Relaxed structures: Pm-3m FeRh(110) on R-3m B6As(10-11)

2 cells of FeRh(110) on 1 of B6As(10-11), with [1-1-1] along [1-10-1]; the film is strained by +2.8% and +2.7% in the plane and −3.0% along its normal. The learned potential PET-MAD placed the film on the substrate, for up to three pairs of terminations. DFT then relaxed up to 6 Å on each side of the interface, with the rest of the substrate held and the rest of the film rigid, and the same atoms of each slab alone.

The interface (8 As, 48 B, 12 Fe and 12 Rh atoms), relaxed in r2SCAN+rVV10:
80
Lattice="5.3108 0 0 1.773 5.0061 0 0 0 44.8" pbc="T T F"
As 6.034 4.26 7.262
B 3.371 2.381 8.126
B 2.011 1.417 8.209
B 3.516 0.684 8.541
B 1.818 3.082 8.54
B 4.489 1.944 9.41
B 3.328 3.584 9.409
B 1.996 0.242 9.495
B 0.895 1.801 9.493
B 3.495 0.757 10.308
B 1.877 3.042 10.308
B 3.435 2.43 10.77
B 1.99 1.407 10.993
As 6.207 4.388 11.395
As 4.429 3.13 12.353
B 1.575 1.113 12.713
B 0.111 0.078 12.967
B 5.385 1.746 13.425
B 3.443 4.493 13.425
B 2.671 0.725 14.215
B 1.575 2.276 14.215
B 4.42 0.533 14.363
B 1.979 3.989 14.363
B 5.422 1.772 15.153
B 3.48 4.519 15.153
B 1.67 1.18 15.611
B 0.206 0.145 15.865
As 4.436 3.135 16.225
As 2.656 1.877 17.2
B 6.886 4.867 17.56
B 5.422 3.832 17.814
B 3.612 0.493 18.271
B 1.67 3.24 18.271
B 5.113 1.023 19.062
B 2.671 4.478 19.062
B 5.516 2.736 19.21
B 4.42 4.287 19.21
B 3.649 0.519 20
B 1.707 3.266 20
B 6.981 4.934 20.458
B 5.517 3.898 20.712
As 2.658 1.879 21.061
As 0.884 0.626 22.047
B 5.106 3.611 22.415
B 3.64 2.573 22.64
B 5.2 1.989 23.108
B 3.608 4.238 23.109
B 6.189 3.233 23.934
B 5.111 4.757 23.935
B 3.725 1.462 24.017
B 2.62 3.022 24.018
B 5.209 2.022 24.83
B 3.643 4.234 24.831
B 5.223 3.692 25.432
B 3.634 2.568 25.48
As 0.902 0.638 25.874
Rh 6.302 4.454 27.274
Rh 2.539 1.794 27.358
Fe 5.123 2.159 27.382
Fe 3.746 4.107 27.381
Fe 3.427 0.466 29.329
Fe 1.583 3.075 29.329
Rh 0.78 0.552 29.407
Rh 4.205 2.973 29.542
Fe 5.184 1.74 31.479
Rh 2.505 1.77 31.476
Fe 3.37 4.306 31.479
Rh 6.04 4.269 31.471
Rh 0.732 0.518 33.539
Fe 3.388 0.518 33.539
Fe 1.619 3.021 33.539
Rh 4.274 3.021 33.539
Rh 2.503 1.77 35.586
Fe 5.159 1.77 35.586
Fe 3.39 4.272 35.586
Rh 6.045 4.272 35.586
Rh 0.732 0.518 37.633
Fe 3.388 0.518 37.633
Fe 1.619 3.021 37.633
Rh 4.274 3.021 37.633

The slab of R-3m B6As(10-11) alone (8 As and 48 B atoms), relaxed in r2SCAN+rVV10:
56
Lattice="5.3108 0 0 1.773 5.0061 0 0 0 32" pbc="T T F"
As 6.034 4.26 6.555
B 3.371 2.381 7.418
B 2.011 1.417 7.502
B 3.516 0.684 7.833
B 1.818 3.082 7.833
B 4.489 1.944 8.702
B 3.328 3.584 8.702
B 1.996 0.242 8.788
B 0.895 1.801 8.786
B 3.495 0.757 9.601
B 1.877 3.042 9.601
B 3.435 2.43 10.062
B 1.99 1.407 10.286
As 6.207 4.388 10.688
As 4.429 3.13 11.645
B 1.575 1.113 12.006
B 0.111 0.078 12.259
B 5.385 1.746 12.717
B 3.443 4.493 12.717
B 2.671 0.725 13.507
B 1.575 2.276 13.507
B 4.42 0.533 13.656
B 1.979 3.989 13.656
B 5.422 1.772 14.446
B 3.48 4.519 14.446
B 1.67 1.18 14.904
B 0.206 0.145 15.157
As 4.436 3.135 15.518
As 2.656 1.877 16.492
B 6.886 4.867 16.852
B 5.422 3.832 17.106
B 3.612 0.493 17.564
B 1.67 3.24 17.564
B 5.113 1.023 18.354
B 2.671 4.478 18.354
B 5.516 2.736 18.502
B 4.42 4.287 18.502
B 3.649 0.519 19.293
B 1.707 3.266 19.293
B 6.981 4.934 19.75
B 5.517 3.898 20.004
As 2.669 1.886 20.358
As 0.891 0.63 21.324
B 5.081 3.591 21.701
B 3.645 2.576 21.946
B 5.208 1.959 22.413
B 3.585 4.256 22.412
B 6.166 3.22 23.209
B 5.093 4.738 23.209
B 3.775 1.403 23.3
B 2.582 3.091 23.3
B 5.272 1.913 24.206
B 3.563 4.332 24.206
B 4.991 3.528 24.472
B 3.562 2.518 24.663
As 1.341 0.948 25.476

The strained slab of Pm-3m FeRh(110) alone (12 Fe and 12 Rh atoms), relaxed in r2SCAN+rVV10:
24
Lattice="5.3108 0 0 1.773 5.0061 0 0 0 24" pbc="T T F"
Fe 5.232 1.817 6.803
Fe 3.463 4.32 6.803
Rh 2.579 1.819 6.947
Rh 6.121 4.322 6.947
Rh 0.798 0.561 8.905
Fe 3.453 0.56 8.874
Fe 1.684 3.063 8.874
Rh 4.34 3.064 8.905
Rh 2.568 1.811 10.966
Fe 5.223 1.811 10.961
Fe 3.455 4.314 10.961
Rh 6.11 4.314 10.966
Rh 0.797 0.559 13.023
Fe 3.452 0.559 13.023
Fe 1.683 3.062 13.023
Rh 4.339 3.062 13.023
Rh 2.568 1.811 15.07
Fe 5.223 1.811 15.07
Fe 3.454 4.314 15.07
Rh 6.11 4.314 15.07
Rh 0.797 0.559 17.117
Fe 3.452 0.559 17.117
Fe 1.683 3.062 17.117
Rh 4.339 3.062 17.117
